Relaxed point defects in SrTiN2 (P4/nmm)

Each is one defect in a periodic cell, named by the atoms that it adds and removes. Nearby atoms may have rearranged, and its site needn't be the most stable one. Unless it was free, the lattice is the bulk crystal's, which may come from another functional.

One Sr vacancy (N72Sr35Ti36, charge -2), relaxed in r2SCAN:
143
Lattice="0 11.6371 -7.7066 11.6371 0 -7.7066 -11.6371 0 -7.7066" pbc="T T T"
Ti 0.97 8.725 -19.956
N -0.973 8.72 -19.31
N 0.97 10.64 -19.282
N -2.917 10.664 -19.31
Ti -0.967 6.793 -18.611
Ti -4.844 10.67 -18.611
Ti -0.968 10.67 -18.59
Ti 2.908 10.67 -18.59
N -0.964 6.791 -16.778
N 2.905 6.788 -16.778
N -1.101 10.534 -16.793
N 3.04 10.538 -16.793
N -4.848 10.675 -16.778
N 6.788 10.673 -16.778
Sr -2.909 4.851 -16.665
Sr 0.97 4.857 -16.668
Sr -6.787 8.729 -16.665
Sr -2.922 8.717 -16.665
Sr 4.857 8.721 -16.665
Sr 0.973 8.798 -16.681
Sr -0.9 10.74 -14.264
Sr 2.841 10.735 -14.264
Sr -4.846 6.79 -14.17
Sr -0.966 6.806 -14.182
Sr 2.904 6.809 -14.182
Sr 6.792 6.788 -14.17
Sr -4.83 10.671 -14.182
Sr 6.769 10.673 -14.181
N -2.917 0.971 -14.084
Sr -0.965 2.906 -14.144
Sr 2.907 2.907 -14.144
N -6.785 4.853 -14.064
N -2.92 4.859 -14.078
N 0.971 4.858 -14.085
N 4.86 4.862 -14.078
N -10.668 8.72 -14.085
N -6.777 8.717 -14.078
N -2.909 8.727 -14.064
N 4.853 8.725 -14.064
N 8.718 8.72 -14.078
N 0.969 8.759 -14.064
Sr -8.732 10.671 -14.144
Sr 10.672 10.673 -14.144
N 0.971 0.971 -14.016
Ti -2.912 0.971 -12.249
Ti 0.97 0.971 -12.162
Ti 4.852 0.971 -12.249
Ti -6.795 4.842 -12.236
Ti 8.735 4.842 -12.235
Ti -2.91 4.851 -12.243
Ti 0.97 4.853 -12.25
Ti 4.851 4.851 -12.243
Ti -6.786 8.727 -12.243
Ti -2.902 8.736 -12.236
Ti 0.97 8.742 -12.226
Ti 4.842 8.736 -12.235
Ti 8.727 8.727 -12.242
N -4.857 0.97 -11.577
N -0.997 0.97 -11.574
N 2.937 0.971 -11.574
N -6.786 2.911 -11.559
N -2.917 2.914 -11.603
N 0.97 2.938 -11.577
N 4.857 2.914 -11.603
N 8.726 2.911 -11.559
N -8.727 4.852 -11.559
N -4.851 4.851 -11.565
N -0.973 4.858 -11.604
N 2.913 4.858 -11.604
N 6.791 4.851 -11.565
N 10.667 4.851 -11.559
N -10.667 6.78 -11.577
N -6.786 6.786 -11.565
N -2.91 6.792 -11.565
N 0.97 6.798 -11.577
N 4.851 6.792 -11.565
N 8.727 6.786 -11.565
N -8.724 8.72 -11.604
N -4.845 8.727 -11.565
N -0.97 8.726 -11.559
N 2.91 8.726 -11.559
N 6.786 8.727 -11.565
N -6.78 10.665 -11.604
N -2.911 10.668 -11.56
N 4.851 10.668 -11.559
N 0.97 10.653 -11.491
Ti -8.722 2.915 -10.878
Ti -4.844 2.908 -10.904
Ti -0.968 2.909 -10.883
Ti 2.908 2.909 -10.884
Ti 6.784 2.907 -10.904
Ti -8.73 6.793 -10.904
Ti -4.848 6.789 -10.9
Ti -0.967 6.785 -10.904
Ti 2.907 6.785 -10.905
Ti 6.789 6.789 -10.899
Ti -4.853 10.671 -10.904
Ti -0.975 10.663 -10.878
Ti 2.914 10.663 -10.878
N -4.847 2.904 -9.071
N 6.788 2.905 -9.072
N -1.101 3.043 -9.086
N 3.04 3.041 -9.087
N -4.851 6.789 -9.067
N -0.963 6.788 -9.072
N 2.904 6.788 -9.072
N 6.786 6.787 -9.066
Sr -6.781 0.971 -8.961
Sr -2.836 0.969 -8.975
Sr 4.779 0.971 -8.974
Sr 8.721 0.97 -8.961
N -8.717 2.921 -9.042
N 10.655 2.921 -9.042
Sr -6.787 4.846 -8.959
Sr 0.971 4.779 -8.974
Sr -2.92 4.861 -8.958
Sr 4.857 4.857 -8.959
Sr -2.91 8.726 -8.959
Sr 0.971 8.721 -8.961
N -0.982 10.655 -9.043
N 2.921 10.657 -9.042
Sr -10.669 0.969 -8.924
Sr -0.9 2.839 -6.557
Sr 2.841 2.844 -6.558
Sr -4.832 2.907 -6.475
Sr 6.769 2.905 -6.475
Sr -0.967 6.771 -6.476
Sr 2.904 6.77 -6.476
N -6.78 0.97 -6.378
N -2.877 0.971 -6.357
N 4.817 0.971 -6.357
N 0.97 4.818 -6.357
N -2.91 4.85 -6.357
N 0.972 0.971 -6.216
Ti -2.895 0.971 -4.52
Ti 4.835 0.971 -4.52
Ti 0.97 4.836 -4.52
Ti 0.97 0.971 -4.436
N -4.84 0.97 -3.871
N -0.985 0.97 -3.783
N 2.924 0.97 -3.783
N 0.97 2.925 -3.783
Ti -0.975 2.915 -3.171
